Relaxed surfaces of PrBi7Ti6O24 (P1)

Miller indices refer to the conventional cell with roughly a = 5.4 Å, b = 5.5 Å, c = 17.0 Å, alpha = 90.0°, beta = 81.2°, gamma = 89.6°. A slab's termination, or an adsorbate's site, needn't be the most stable one. Unless it was free, the lattice is the bulk crystal's, which may come from another functional.

A (010) slab (14 Bi, 48 O, 2 Pr and 12 Ti atoms), relaxed in RPBE with the first 34 atoms held:
76
Lattice="5.6239 0 0 -2.5496 17.2501 0 0 0 26.4533" pbc="T T F"
O 1.779 2.084 10.675
O -0.717 14.919 10.688
O -2.231 17.144 11.411
O 2.938 8.884 11.585
Bi -0.505 7.495 11.729
Ti -0.051 2.096 11.786
Ti 2.918 10.61 11.783
Ti 3.035 15.18 11.781
Bi 2.575 0.067 11.895
Bi -0.168 12.702 11.946
Bi 2.208 4.886 12.019
O 3.296 13.277 12.238
O 0.112 3.875 12.256
O 4.264 1.536 13.021
O 1.734 15.58 13.011
O -1.071 10.967 13.118
O 3.882 6.283 13.15
O 1.069 6.28 13.303
O 1.741 10.967 13.311
O 1.461 1.501 13.394
O -1.109 15.604 13.432
O 2.91 3.867 14.189
O 0.486 13.284 14.187
Bi -0.61 4.888 14.439
Bi 2.63 12.706 14.489
Pr 2.942 17.221 14.529
Ti 2.81 2.084 14.662
Bi 2.296 7.5 14.731
Ti 0.095 10.611 14.657
Ti 0.23 15.205 14.681
O 0.122 8.886 14.851
O 0.527 17.138 15.027
O 4.573 2.123 15.741
O 2.102 14.96 15.714
O 1.188 14.892 7.683
O 0 6.183 7.781
O 1.079 1.764 8.008
O -1.569 15.46 8.097
O 0.751 12.068 8.167
Bi 2.494 13.484 8.47
O 3.06 3.835 8.564
Bi 1.606 7.225 8.606
Pr 5.42 0.099 8.985
Ti 2.494 2.148 9.007
O 0.441 8.993 9
Ti -0.022 15.46 8.982
O 2.988 0.047 9.127
Bi -0.618 4.702 9.222
Ti 0.302 10.785 9.367
O 2.056 14.865 10.204
O 4.594 2.032 10.254
O 3.945 6.15 10.435
O -1.227 11.244 10.377
O 1.081 6.297 10.509
O 1.579 11.231 10.594
O -1.248 11.223 15.843
O 3.891 6.279 15.963
O 1.135 6.179 16.05
O 1.571 11.247 16.072
O 1.755 2.05 16.187
O -0.788 14.743 16.186
O -2.385 17.239 17.04
Ti 3.1 10.757 17.058
Bi 2.248 4.75 17.217
Ti -0.167 2.158 17.302
O 3.226 8.953 17.385
Ti 2.79 15.477 17.406
Bi 2.77 0.21 17.512
O 0.267 3.839 17.811
Bi 4.455 7.252 17.831
Bi -0.378 13.447 17.972
O 3.584 11.981 18.302
O 1.213 15.593 18.29
O 4.096 1.655 18.422
O 2.874 6.189 18.686
O -1.729 14.804 18.738

A (010) slab (14 Bi, 48 O, 2 Pr and 12 Ti atoms), relaxed in RPBE with the first 53 atoms held:
76
Lattice="5.6239 0 0 -2.5496 17.2501 0 0 0 26.4533" pbc="T T F"
O 2.874 6.189 6.517
O -1.729 14.804 6.465
O 4.096 1.655 6.782
O 3.584 11.981 6.901
O 1.213 15.593 6.913
Bi -0.378 13.447 7.231
O 0.267 3.839 7.393
Bi 4.455 7.252 7.372
Bi 2.77 0.21 7.691
O 3.226 8.953 7.819
Ti 2.79 15.477 7.797
Ti -0.167 2.158 7.901
Bi 2.248 4.75 7.986
Ti 3.1 10.757 8.145
O -2.385 17.239 8.163
O 1.755 2.05 9.016
O -0.788 14.743 9.017
O 1.571 11.247 9.131
O 1.135 6.179 9.153
O 3.891 6.279 9.24
O -1.248 11.223 9.36
O 4.573 2.123 9.463
O 2.102 14.96 9.489
O 0.527 17.138 10.177
O 0.122 8.886 10.352
Ti 2.81 2.084 10.541
Bi 2.296 7.5 10.472
Ti 0.095 10.611 10.546
Ti 0.23 15.205 10.523
Bi 2.63 12.706 10.715
Pr 2.942 17.221 10.674
Bi -0.61 4.888 10.764
O 2.91 3.867 11.014
O 0.486 13.284 11.016
O 1.461 1.501 11.809
O -1.109 15.604 11.771
O 1.069 6.28 11.9
O 1.741 10.967 11.893
O 3.882 6.283 12.053
O -1.071 10.967 12.085
O 4.264 1.536 12.182
O 1.734 15.58 12.192
O 0.112 3.875 12.947
O 3.296 13.277 12.966
Bi 2.208 4.886 13.184
Bi 2.575 0.067 13.308
Bi -0.168 12.702 13.258
Ti -0.051 2.096 13.417
Ti 2.918 10.61 13.42
Ti 3.035 15.18 13.422
Bi -0.505 7.495 13.474
O 2.938 8.884 13.618
O -2.231 17.144 13.792
O 1.76 2.172 14.359
O 1.583 11.228 14.614
O -0.688 14.952 14.552
O 1.075 6.318 14.711
O 3.948 6.168 14.766
O -1.22 11.242 14.825
O 4.565 2.031 14.953
O 2.085 14.871 15.011
Ti 0.307 10.832 15.853
O 2.956 0.074 15.986
Ti 2.496 2.199 16.049
Bi -0.608 4.729 15.967
Pr 5.392 0.081 16.226
Ti -0.014 15.496 16.233
O 0.465 9.057 16.288
O 3.02 3.88 16.533
Bi 1.598 7.253 16.616
Bi 2.513 13.547 16.776
O 0.725 12.187 17.002
O 1.097 1.792 17.064
O -1.541 15.496 17.146
O -0.018 6.211 17.423
O 1.266 15.033 17.527

A (010) slab with H added as an adsorbate (14 Bi, 1 H, 48 O, 2 Pr and 12 Ti atoms, net moment 1 μB), relaxed in RPBE with the first 53 atoms held:
77
Lattice="5.6239 0 0 -2.5496 17.2501 0 0 0 26.4533" pbc="T T F"
O 1.188 14.892 6.433
O 0 6.183 6.531
O 1.079 1.764 6.758
O -1.569 15.46 6.847
O 0.751 12.068 6.917
Bi 2.494 13.484 7.22
O 3.06 3.835 7.314
Bi 1.606 7.225 7.356
Pr 5.42 0.099 7.735
Ti -0.022 15.46 7.732
Ti 2.494 2.148 7.757
O 0.441 8.993 7.75
O 2.988 0.047 7.877
Bi -0.618 4.702 7.972
Ti 0.302 10.785 8.117
O 4.594 2.032 9.004
O 2.056 14.865 8.954
O -1.227 11.244 9.127
O 3.945 6.15 9.185
O 1.081 6.297 9.259
O 1.579 11.231 9.344
O 1.779 2.084 9.425
O -0.717 14.919 9.438
O -2.231 17.144 10.161
O 2.938 8.884 10.335
Ti -0.051 2.096 10.536
Bi -0.505 7.495 10.479
Ti 2.918 10.61 10.533
Ti 3.035 15.18 10.531
Bi 2.575 0.067 10.645
Bi -0.168 12.702 10.696
Bi 2.208 4.886 10.769
O 0.112 3.875 11.006
O 3.296 13.277 10.988
O 4.264 1.536 11.771
O 1.734 15.58 11.761
O 3.882 6.283 11.9
O -1.071 10.967 11.868
O 1.461 1.501 12.144
O 1.069 6.28 12.053
O 1.741 10.967 12.061
O -1.109 15.604 12.182
O 2.91 3.867 12.939
O 0.486 13.284 12.937
Bi -0.61 4.888 13.189
Bi 2.63 12.706 13.239
Pr 2.942 17.221 13.279
Ti 2.81 2.084 13.412
Ti 0.095 10.611 13.407
Ti 0.23 15.205 13.431
Bi 2.296 7.5 13.481
O 0.122 8.886 13.601
O 0.527 17.138 13.777
O 4.551 2.255 14.369
O 2.028 14.862 14.589
O 3.886 6.232 14.675
O -1.211 11.227 14.747
O 1.135 6.238 14.839
O 1.594 11.161 14.779
O -0.836 14.813 14.9
O 1.722 2.045 14.984
O -0.001 0.023 15.809
Ti 3.05 10.569 15.759
Bi 2.245 4.744 15.95
O 3.177 8.785 15.89
Ti -0.248 2.287 16.019
Ti 2.599 15.547 16.215
O 0.205 4.001 16.453
Bi 4.542 7.156 16.493
Bi 2.43 0.633 16.617
Bi -0.203 13.802 16.663
O 4.009 1.993 17.169
O 1.022 15.49 17.193
O 2.978 6.151 17.429
O 3.16 11.436 17.422
O -1.908 14.691 17.425
H 3.019 11.048 18.298

A (010) slab with H added as an adsorbate (14 Bi, 1 H, 48 O, 2 Pr and 12 Ti atoms, net moment 1 μB), relaxed in RPBE with the first 53 atoms held:
77
Lattice="5.6239 0 0 -2.5496 17.2501 0 0 0 26.4533" pbc="T T F"
O 1.188 14.892 6.433
O 0 6.183 6.531
O 1.079 1.764 6.758
O -1.569 15.46 6.847
O 0.751 12.068 6.917
Bi 2.494 13.484 7.22
O 3.06 3.835 7.314
Bi 1.606 7.225 7.356
Pr 5.42 0.099 7.735
Ti -0.022 15.46 7.732
Ti 2.494 2.148 7.757
O 0.441 8.993 7.75
O 2.988 0.047 7.877
Bi -0.618 4.702 7.972
Ti 0.302 10.785 8.117
O 4.594 2.032 9.004
O 2.056 14.865 8.954
O -1.227 11.244 9.127
O 3.945 6.15 9.185
O 1.081 6.297 9.259
O 1.579 11.231 9.344
O 1.779 2.084 9.425
O -0.717 14.919 9.438
O -2.231 17.144 10.161
O 2.938 8.884 10.335
Ti -0.051 2.096 10.536
Bi -0.505 7.495 10.479
Ti 2.918 10.61 10.533
Ti 3.035 15.18 10.531
Bi 2.575 0.067 10.645
Bi -0.168 12.702 10.696
Bi 2.208 4.886 10.769
O 0.112 3.875 11.006
O 3.296 13.277 10.988
O 4.264 1.536 11.771
O 1.734 15.58 11.761
O 3.882 6.283 11.9
O -1.071 10.967 11.868
O 1.461 1.501 12.144
O 1.069 6.28 12.053
O 1.741 10.967 12.061
O -1.109 15.604 12.182
O 2.91 3.867 12.939
O 0.486 13.284 12.937
Bi -0.61 4.888 13.189
Bi 2.63 12.706 13.239
Pr 2.942 17.221 13.279
Ti 2.81 2.084 13.412
Ti 0.095 10.611 13.407
Ti 0.23 15.205 13.431
Bi 2.296 7.5 13.481
O 0.122 8.886 13.601
O 0.527 17.138 13.777
O 4.558 2.325 14.389
O -1.248 11.188 14.594
O 2.041 14.978 14.591
O 3.918 6.318 14.684
O 1.573 11.199 14.803
O 1.179 6.178 14.875
O -0.813 14.712 14.878
O 1.76 2.201 14.97
O 0.002 0.157 15.801
Ti 3.095 10.743 15.808
Bi 2.215 4.541 15.858
Ti -0.299 2.225 16.045
O 3.269 8.885 16.113
Bi -0.882 7.376 16.312
Ti 2.443 15.676 16.252
O 0.299 3.939 16.577
Bi 2.408 0.515 16.686
Bi -0.517 13.652 16.739
O 3.513 11.964 17.035
O 3.958 2.03 17.181
O 0.903 15.72 17.213
O -2.011 14.903 17.433
O 3.309 6.12 17.528
H 3.809 5.557 18.149

A (010) slab with H added as an adsorbate (14 Bi, 1 H, 48 O, 2 Pr and 12 Ti atoms, net moment 1 μB), relaxed in RPBE with the first 53 atoms held:
77
Lattice="5.6239 0 0 -2.5496 17.2501 0 0 0 26.4533" pbc="T T F"
O 2.874 6.189 6.517
O -1.729 14.804 6.465
O 4.096 1.655 6.782
O 3.584 11.981 6.901
O 1.213 15.593 6.913
Bi -0.378 13.447 7.231
O 0.267 3.839 7.393
Bi 4.455 7.252 7.372
Bi 2.77 0.21 7.691
O 3.226 8.953 7.819
Ti 2.79 15.477 7.797
Ti -0.167 2.158 7.901
Bi 2.248 4.75 7.986
Ti 3.1 10.757 8.145
O -2.385 17.239 8.163
O 1.755 2.05 9.016
O -0.788 14.743 9.017
O 1.571 11.247 9.131
O 1.135 6.179 9.153
O 3.891 6.279 9.24
O -1.248 11.223 9.36
O 4.573 2.123 9.463
O 2.102 14.96 9.489
O 0.527 17.138 10.177
O 0.122 8.886 10.352
Ti 2.81 2.084 10.541
Bi 2.296 7.5 10.472
Ti 0.095 10.611 10.546
Ti 0.23 15.205 10.523
Bi 2.63 12.706 10.715
Pr 2.942 17.221 10.674
Bi -0.61 4.888 10.764
O 2.91 3.867 11.014
O 0.486 13.284 11.016
O 1.461 1.501 11.809
O -1.109 15.604 11.771
O 1.069 6.28 11.9
O 1.741 10.967 11.893
O 3.882 6.283 12.053
O -1.071 10.967 12.085
O 4.264 1.536 12.182
O 1.734 15.58 12.192
O 0.112 3.875 12.947
O 3.296 13.277 12.966
Bi 2.208 4.886 13.184
Bi 2.575 0.067 13.308
Bi -0.168 12.702 13.258
Ti -0.051 2.096 13.417
Ti 2.918 10.61 13.42
Ti 3.035 15.18 13.422
Bi -0.505 7.495 13.474
O 2.938 8.884 13.618
O -2.231 17.144 13.792
O 1.755 2.064 14.44
O -0.651 14.96 14.538
O 1.083 6.223 14.669
O 1.556 11.181 14.711
O 3.946 6.17 14.794
O -1.235 11.166 14.757
O 4.576 2.019 14.969
O 2.06 15.184 14.966
Ti 0.206 10.579 15.761
Bi -0.589 4.69 15.942
O 0.301 8.766 15.889
Pr 5.586 0.055 16.13
Ti 2.607 2.153 16.101
Ti 0.281 15.334 16.097
O 0.606 17.193 16.207
O 3.043 3.87 16.542
Bi 1.651 7.176 16.52
O 1.249 1.736 17.142
O -1.41 15.428 17.159
O 1.138 14.174 17.303
O 0.106 6.112 17.415
O 0.236 11.44 17.416
H 0.509 12.386 17.441
Bi 3.178 13.621 17.686

A (010) slab with H added as an adsorbate (14 Bi, 1 H, 48 O, 2 Pr and 12 Ti atoms, net moment 1 μB), relaxed in RPBE with the first 53 atoms held:
77
Lattice="5.6239 0 0 -2.5496 17.2501 0 0 0 26.4533" pbc="T T F"
O 2.874 6.189 6.517
O -1.729 14.804 6.465
O 4.096 1.655 6.782
O 3.584 11.981 6.901
O 1.213 15.593 6.913
Bi -0.378 13.447 7.231
O 0.267 3.839 7.393
Bi 4.455 7.252 7.372
Bi 2.77 0.21 7.691
O 3.226 8.953 7.819
Ti 2.79 15.477 7.797
Ti -0.167 2.158 7.901
Bi 2.248 4.75 7.986
Ti 3.1 10.757 8.145
O -2.385 17.239 8.163
O 1.755 2.05 9.016
O -0.788 14.743 9.017
O 1.571 11.247 9.131
O 1.135 6.179 9.153
O 3.891 6.279 9.24
O -1.248 11.223 9.36
O 4.573 2.123 9.463
O 2.102 14.96 9.489
O 0.527 17.138 10.177
O 0.122 8.886 10.352
Ti 2.81 2.084 10.541
Bi 2.296 7.5 10.472
Ti 0.095 10.611 10.546
Ti 0.23 15.205 10.523
Bi 2.63 12.706 10.715
Pr 2.942 17.221 10.674
Bi -0.61 4.888 10.764
O 2.91 3.867 11.014
O 0.486 13.284 11.016
O 1.461 1.501 11.809
O -1.109 15.604 11.771
O 1.069 6.28 11.9
O 1.741 10.967 11.893
O 3.882 6.283 12.053
O -1.071 10.967 12.085
O 4.264 1.536 12.182
O 1.734 15.58 12.192
O 0.112 3.875 12.947
O 3.296 13.277 12.966
Bi 2.208 4.886 13.184
Bi 2.575 0.067 13.308
Bi -0.168 12.702 13.258
Ti -0.051 2.096 13.417
Ti 2.918 10.61 13.42
Ti 3.035 15.18 13.422
Bi -0.505 7.495 13.474
O 2.938 8.884 13.618
O -2.231 17.144 13.792
O 1.731 2.164 14.489
O -0.698 15.006 14.541
O 1.072 6.178 14.685
O 1.542 11.152 14.665
O 3.933 6.161 14.838
O -1.251 11.182 14.794
O 2.056 15.212 14.92
O 4.523 2.038 14.953
O 0.267 8.704 15.784
Ti 0.219 10.557 15.753
Bi -0.535 4.712 15.946
Ti 2.731 2.095 16.006
Pr 2.904 17.126 16.115
O 3.077 0.068 16.184
Ti 0.027 15.367 16.245
Bi 1.682 7.238 16.471
O 3.156 3.7 16.676
O 1.153 1.775 17.215
O -1.434 15.586 17.202
O 0.219 6.086 17.426
O 0.551 11.286 17.387
O 1.025 14.344 17.4
Bi 2.124 12.668 17.907
H 1.196 2.212 18.078

A (010) slab (14 Bi, 48 O, 2 Pr and 12 Ti atoms), relaxed in RPBE with the first 53 atoms held:
76
Lattice="5.6239 0 0 -2.5496 17.2501 0 0 0 26.4533" pbc="T T F"
O 1.188 14.892 6.433
O 0 6.183 6.531
O 1.079 1.764 6.758
O -1.569 15.46 6.847
O 0.751 12.068 6.917
Bi 2.494 13.484 7.22
O 3.06 3.835 7.314
Bi 1.606 7.225 7.356
Pr 5.42 0.099 7.735
Ti -0.022 15.46 7.732
Ti 2.494 2.148 7.757
O 0.441 8.993 7.75
O 2.988 0.047 7.877
Bi -0.618 4.702 7.972
Ti 0.302 10.785 8.117
O 4.594 2.032 9.004
O 2.056 14.865 8.954
O -1.227 11.244 9.127
O 3.945 6.15 9.185
O 1.081 6.297 9.259
O 1.579 11.231 9.344
O 1.779 2.084 9.425
O -0.717 14.919 9.438
O -2.231 17.144 10.161
O 2.938 8.884 10.335
Ti -0.051 2.096 10.536
Bi -0.505 7.495 10.479
Ti 2.918 10.61 10.533
Ti 3.035 15.18 10.531
Bi 2.575 0.067 10.645
Bi -0.168 12.702 10.696
Bi 2.208 4.886 10.769
O 0.112 3.875 11.006
O 3.296 13.277 10.988
O 4.264 1.536 11.771
O 1.734 15.58 11.761
O 3.882 6.283 11.9
O -1.071 10.967 11.868
O 1.461 1.501 12.144
O 1.069 6.28 12.053
O 1.741 10.967 12.061
O -1.109 15.604 12.182
O 2.91 3.867 12.939
O 0.486 13.284 12.937
Bi -0.61 4.888 13.189
Bi 2.63 12.706 13.239
Pr 2.942 17.221 13.279
Ti 2.81 2.084 13.412
Ti 0.095 10.611 13.407
Ti 0.23 15.205 13.431
Bi 2.296 7.5 13.481
O 0.122 8.886 13.601
O 0.527 17.138 13.777
O 4.572 2.232 14.329
O 2.101 14.969 14.486
O -1.247 11.222 14.6
O 3.877 6.281 14.728
O 1.128 6.195 14.801
O 1.57 11.244 14.815
O 1.726 2.038 14.931
O -0.78 14.767 14.937
O 0.098 0.036 15.767
Ti 3.096 10.771 15.814
Ti -0.225 2.203 15.951
Bi 2.242 4.765 15.958
Bi 2.686 0.218 16.235
O 3.23 8.976 16.175
Ti 2.739 15.515 16.174
O 0.224 3.859 16.497
Bi 4.444 7.257 16.594
Bi -0.405 13.482 16.731
O 4.005 1.728 17.037
O 3.554 12.027 17.041
O 1.18 15.62 17.064
O 2.857 6.193 17.442
O -1.749 14.855 17.484
